Relaxed structures from a DFT study of Al on Ga's site at the I1 stacking fault on (0001) in GaN (P63mc)

They can include metastable forms and reference structures, such as a clean host or a free molecule. Learned potentials proposed many of the starting structures, and made any amorphous part.

A guest at one site (AlGa107N108), relaxed in r2SCAN:
216
Lattice="9.551 -5.5143 0 0 11.0286 0 -1.5918 0.9191 23.3344" pbc="T T T"
N 4.775 -2.757 1.948
N 7.959 -2.758 1.948
N -0.001 0 1.948
N 3.183 0.003 1.941
N 6.367 0 1.948
N 1.594 2.755 1.941
N 4.772 2.755 1.941
N 7.958 2.757 1.948
N 0 5.514 1.948
N 3.183 5.514 1.948
N 6.367 5.514 1.948
N 1.592 8.271 1.948
Ga 6.367 -3.677 2.588
Ga 1.593 -0.918 2.585
Ga 4.774 -0.918 2.585
Ga 7.959 -0.919 2.588
Ga 0.001 1.838 2.585
Ga 3.183 1.838 2.588
Ga 6.365 1.838 2.585
Ga 1.592 4.593 2.585
Ga 4.775 4.593 2.585
Ga 7.959 4.595 2.588
Ga 0 7.352 2.588
Ga 3.183 7.352 2.588
N 6.367 -3.676 4.541
N 1.592 -0.919 4.539
N 4.775 -0.919 4.539
N 7.959 -0.919 4.54
N 0 1.838 4.539
N 3.183 1.838 4.54
N 6.366 1.838 4.539
N 1.592 4.594 4.539
N 4.775 4.594 4.539
N 7.959 4.595 4.54
N 0 7.352 4.541
N 3.183 7.352 4.541
Ga 4.775 -2.757 5.18
Ga 7.959 -2.758 5.18
Ga 0 0 5.179
Ga 3.183 0 5.181
Ga 6.367 0 5.179
Ga 1.592 2.757 5.18
Ga 4.775 2.757 5.18
Ga 7.958 2.757 5.18
Ga 0 5.514 5.18
Ga 3.183 5.513 5.179
Ga 6.367 5.514 5.18
Ga 1.592 8.272 5.18
N 4.775 -2.757 7.133
N 7.959 -2.758 7.133
N 0 0 7.133
N 3.183 0 7.133
N 6.367 0 7.133
N 1.592 2.757 7.133
N 4.775 2.757 7.133
N 7.959 2.757 7.133
N 0 5.514 7.133
N 3.183 5.514 7.133
N 6.367 5.514 7.133
N 1.591 8.271 7.133
Ga 6.367 -3.677 7.773
Ga 1.591 -0.919 7.774
Ga 4.775 -0.919 7.774
Ga 7.959 -0.919 7.773
Ga 0 1.838 7.774
Ga 3.183 1.838 7.774
Ga 6.367 1.838 7.774
Ga 1.592 4.595 7.774
Ga 4.775 4.595 7.774
Ga 7.959 4.595 7.773
Ga 0 7.352 7.773
Ga 3.183 7.352 7.773
N 6.367 -3.677 9.727
N 1.592 -0.919 9.727
N 4.775 -0.919 9.727
N 7.959 -0.919 9.727
N 0 1.838 9.727
N 3.183 1.838 9.727
N 6.367 1.838 9.727
N 1.592 4.595 9.727
N 4.775 4.595 9.727
N 7.959 4.595 9.727
N 0 7.352 9.727
N 3.183 7.352 9.727
Ga 4.775 -2.757 10.366
Ga 7.959 -2.758 10.365
Ga 0 0 10.365
Ga 3.184 0 10.365
Ga 6.367 0 10.366
Ga 1.592 2.757 10.365
Ga 4.775 2.757 10.365
Ga 7.959 2.757 10.366
Ga 0 5.514 10.365
Ga 3.183 5.514 10.365
Ga 6.367 5.514 10.366
Ga 1.592 8.271 10.366
N 4.775 -2.757 12.321
N 7.959 -2.758 12.32
N 0 0 12.32
N 3.184 0 12.32
N 6.367 0 12.321
N 1.592 2.757 12.32
N 4.775 2.757 12.32
N 7.959 2.757 12.321
N 0 5.514 12.32
N 3.183 5.514 12.32
N 6.367 5.514 12.321
N 1.592 8.271 12.321
Ga 7.959 -4.595 12.964
Ga 3.183 -1.838 12.964
Ga 6.367 -1.839 12.964
Ga 1.591 0.919 12.963
Ga 4.775 0.919 12.964
Ga 7.959 0.919 12.964
Ga 0 3.676 12.963
Ga 3.183 3.676 12.963
Ga 6.367 3.676 12.964
Ga 1.591 6.433 12.964
Ga 4.775 6.433 12.964
Ga 0 9.191 12.964
N 7.959 -4.595 14.917
N 3.183 -1.838 14.917
N 6.368 -1.839 14.917
N 1.591 0.919 14.915
N 4.775 0.919 14.917
N 7.96 0.918 14.917
N 0 3.676 14.915
N 3.183 3.676 14.915
N 6.366 3.675 14.917
N 1.591 6.432 14.917
N 4.774 6.433 14.917
N 0 9.191 14.917
Ga 4.775 -2.757 15.556
Ga 7.96 -2.757 15.558
Ga 0.001 0.001 15.558
Ga 3.182 0.001 15.558
Ga 6.367 0 15.556
Ga 1.592 2.757 15.555
Ga 4.774 2.758 15.558
Ga 7.959 2.757 15.556
Ga 0 5.512 15.558
Ga 3.183 5.512 15.558
Ga 6.367 5.514 15.556
Ga 1.592 8.271 15.556
N 4.775 -2.757 17.509
N 7.962 -2.756 17.512
N 0.002 0.002 17.512
N 3.181 0.002 17.512
N 6.367 0 17.508
N 1.592 2.757 17.504
N 4.772 2.758 17.512
N 7.959 2.757 17.509
N 0 5.511 17.512
N 3.183 5.511 17.512
N 6.367 5.514 17.508
N 1.591 8.271 17.508
Ga 7.959 -4.596 18.148
Ga 3.183 -1.838 18.148
Ga 6.368 -1.839 18.148
Ga 4.775 0.919 18.148
Ga 7.959 0.918 18.148
Ga 6.366 3.676 18.148
Ga 1.591 6.433 18.148
Ga 4.775 6.432 18.148
Ga 0 9.191 18.148
Ga 1.591 0.924 18.157
Ga 0.004 3.673 18.157
Ga 3.179 3.673 18.157
N 3.182 -1.833 20.1
N 6.373 -1.84 20.1
N 4.776 0.918 20.099
N 7.963 0.915 20.1
N 1.592 0.965 20.116
N 0.039 3.653 20.116
N 3.144 3.653 20.116
N 6.361 3.674 20.1
N 1.591 6.434 20.099
N 4.771 6.429 20.1
N 7.958 6.432 20.099
N 0.001 9.196 20.1
Ga 4.775 -2.758 20.739
Ga 7.969 -2.757 20.738
Ga 0.005 0.008 20.738
Ga 3.178 0.008 20.738
Ga 6.368 -0.001 20.739
Al 1.592 2.757 20.734
Ga 4.765 2.757 20.738
Ga 7.959 2.757 20.739
Ga 0.004 5.505 20.738
Ga 3.179 5.505 20.738
Ga 6.366 5.514 20.739
Ga 1.591 8.272 20.739
N 1.592 2.757 22.637
N 4.775 -2.757 22.691
N 7.96 -2.758 22.69
N 0 0 22.69
N 3.183 0 22.69
N 6.368 -0.001 22.691
N 4.774 2.757 22.69
N 7.959 2.757 22.691
N 0 5.513 22.69
N 3.183 5.513 22.69
N 6.366 5.514 22.691
N 1.592 8.272 22.691
Ga 3.183 -1.837 23.33
Ga 6.368 -1.839 23.33
Ga 1.591 0.927 23.32
Ga 4.776 0.918 23.329
Ga 0.007 3.672 23.32
Ga 3.176 3.672 23.32
Ga 6.366 3.675 23.33
Ga -1.591 6.432 23.33
Ga 1.591 6.434 23.329
Ga 4.774 6.432 23.33
Ga 7.958 6.433 23.329
Ga 0 9.191 23.33

A guest at one site (AlGa107N108), relaxed in r2SCAN:
216
Lattice="9.551 -5.5143 0 0 11.0286 0 -1.5918 0.9191 23.3344" pbc="T T T"
N 4.775 -2.757 1.949
N 7.959 -2.758 1.948
N 0 0 1.895
N 3.183 0 1.948
N 6.367 0 1.948
N 1.591 2.756 1.948
N 4.776 2.757 1.949
N 7.959 2.757 1.948
N 0 5.513 1.949
N 3.183 5.514 1.948
N 6.368 5.514 1.948
N 1.591 8.272 1.948
Ga 6.367 -3.676 2.587
Ga 1.584 -0.915 2.578
Ga 4.774 -0.919 2.587
Ga 7.959 -0.92 2.587
Ga 0 1.829 2.578
Ga 3.184 1.838 2.587
Ga 6.368 1.839 2.587
Ga 1.591 4.594 2.587
Ga 4.776 4.595 2.587
Ga 7.966 4.599 2.578
Ga 0 7.352 2.587
Ga 3.182 7.353 2.587
N 6.367 -3.676 4.54
N 1.589 -0.918 4.533
N 4.775 -0.919 4.54
N 7.959 -0.92 4.54
N 0 1.834 4.533
N 3.184 1.838 4.54
N 6.367 1.838 4.54
N 1.592 4.595 4.54
N 4.776 4.595 4.54
N 7.962 4.597 4.533
N 0 7.352 4.54
N 3.183 7.352 4.54
Ga 4.775 -2.757 5.18
Ga 7.96 -2.759 5.177
Ga 0 0 5.18
Ga 3.182 -0.001 5.177
Ga 6.367 0 5.18
Ga 1.59 2.756 5.177
Ga 4.775 2.757 5.18
Ga 7.959 2.758 5.177
Ga 0 5.514 5.18
Ga 3.183 5.514 5.18
Ga 6.369 5.514 5.177
Ga 1.591 8.273 5.177
N 4.775 -2.758 7.133
N 7.96 -2.758 7.131
N 0 0 7.132
N 3.183 -0.001 7.131
N 6.367 0 7.133
N 1.591 2.756 7.131
N 4.775 2.757 7.133
N 7.959 2.758 7.131
N 0 5.514 7.133
N 3.183 5.514 7.133
N 6.368 5.514 7.131
N 1.592 8.272 7.131
Ga 6.368 -3.677 7.771
Ga 1.592 -0.919 7.773
Ga 4.775 -0.919 7.772
Ga 7.959 -0.92 7.772
Ga 0 1.838 7.773
Ga 3.183 1.838 7.771
Ga 6.367 1.838 7.772
Ga 1.592 4.595 7.772
Ga 4.776 4.595 7.772
Ga 7.959 4.595 7.773
Ga 0 7.353 7.771
Ga 3.183 7.352 7.772
N 6.367 -3.676 9.725
N 1.592 -0.919 9.726
N 4.775 -0.919 9.725
N 7.959 -0.919 9.725
N 0 1.838 9.726
N 3.183 1.838 9.725
N 6.367 1.838 9.725
N 1.592 4.595 9.725
N 4.775 4.595 9.725
N 7.959 4.595 9.726
N 0 7.352 9.725
N 3.183 7.352 9.725
Ga 4.775 -2.757 10.364
Ga 7.959 -2.757 10.364
Ga 0 0 10.364
Ga 3.184 0 10.364
Ga 6.367 0 10.364
Ga 1.592 2.757 10.364
Ga 4.775 2.757 10.364
Ga 7.959 2.757 10.364
Ga 0 5.514 10.364
Ga 3.183 5.514 10.364
Ga 6.367 5.514 10.364
Ga 1.592 8.271 10.364
N 4.775 -2.757 12.319
N 7.959 -2.757 12.319
N 0 0 12.319
N 3.184 0 12.319
N 6.367 0 12.319
N 1.592 2.757 12.319
N 4.775 2.757 12.319
N 7.959 2.757 12.319
N 0 5.514 12.319
N 3.183 5.514 12.319
N 6.367 5.514 12.319
N 1.592 8.271 12.319
Ga 7.959 -4.595 12.962
Ga 3.183 -1.838 12.962
Ga 6.367 -1.838 12.962
Ga 1.592 0.919 12.962
Ga 4.775 0.919 12.962
Ga 7.959 0.919 12.962
Ga 0 3.676 12.962
Ga 3.183 3.676 12.962
Ga 6.367 3.676 12.962
Ga 1.592 6.433 12.962
Ga 4.775 6.433 12.962
Ga 0 9.19 12.962
N 7.959 -4.595 14.914
N 3.183 -1.838 14.916
N 6.367 -1.838 14.915
N 1.592 0.919 14.915
N 4.775 0.919 14.915
N 7.959 0.919 14.916
N 0 3.676 14.915
N 3.183 3.676 14.916
N 6.367 3.676 14.915
N 1.592 6.433 14.915
N 4.775 6.433 14.915
N 0 9.19 14.915
Ga 4.776 -2.758 15.556
Ga 7.959 -2.757 15.554
Ga 0 0 15.554
Ga 3.183 0 15.555
Ga 6.367 -0.001 15.555
Ga 1.591 2.757 15.556
Ga 4.776 2.757 15.555
Ga 7.959 2.757 15.556
Ga 0 5.514 15.555
Ga 3.184 5.514 15.555
Ga 6.367 5.514 15.554
Ga 1.591 8.271 15.555
N 4.776 -2.758 17.509
N 7.959 -2.757 17.507
N 0 0 17.507
N 3.183 0 17.509
N 6.367 -0.001 17.509
N 1.591 2.757 17.509
N 4.776 2.757 17.509
N 7.959 2.758 17.509
N 0 5.513 17.509
N 3.184 5.515 17.509
N 6.367 5.514 17.507
N 1.591 8.272 17.509
Ga 7.959 -4.595 18.147
Ga 3.183 -1.838 18.147
Ga 6.368 -1.839 18.15
Ga 1.59 0.918 18.15
Ga 4.775 0.919 18.148
Ga 7.959 0.919 18.147
Ga -0.002 3.675 18.15
Ga 3.183 3.676 18.147
Ga 6.367 3.678 18.15
Ga 1.592 6.433 18.148
Ga 4.777 6.432 18.15
Ga 0 9.192 18.15
N 7.959 -4.595 20.097
N 3.183 -1.838 20.1
N 6.37 -1.84 20.104
N 1.589 0.917 20.104
N 4.775 0.919 20.101
N 7.959 0.919 20.1
N -0.003 3.674 20.104
N 3.183 3.676 20.1
N 6.367 3.679 20.104
N 1.592 6.433 20.101
N 4.778 6.432 20.104
N -0.001 9.193 20.104
Ga 4.775 -2.757 20.74
Ga 7.959 -2.762 20.749
Ga -0.005 0.002 20.749
Ga 3.182 0 20.74
Ga 6.368 -0.001 20.74
Ga 1.592 2.757 20.74
Ga 4.776 2.758 20.74
Ga 7.959 2.757 20.74
Ga -0.001 5.513 20.74
Ga 3.184 5.514 20.74
Ga 6.371 5.517 20.749
Ga 1.591 8.272 20.74
N 4.774 -2.757 22.692
N 7.959 -2.803 22.708
N -0.04 0.023 22.708
N 3.178 0.002 22.693
N 6.368 -0.006 22.693
N 1.593 2.757 22.692
N 4.78 2.761 22.693
N 7.959 2.756 22.691
N -0.002 5.508 22.693
N 3.189 5.516 22.692
N 6.407 5.537 22.708
N 1.587 8.275 22.692
Ga 3.183 -1.838 23.331
Ga 6.372 -1.847 23.33
Al -1.592 0.919 23.326
Ga 1.582 0.918 23.33
Ga 4.775 0.919 23.331
Ga -0.006 3.667 23.33
Ga 3.184 3.676 23.331
Ga 6.372 3.685 23.33
Ga -1.592 6.432 23.331
Ga 1.591 6.433 23.331
Ga 4.785 6.433 23.33
Ga -0.005 9.199 23.33
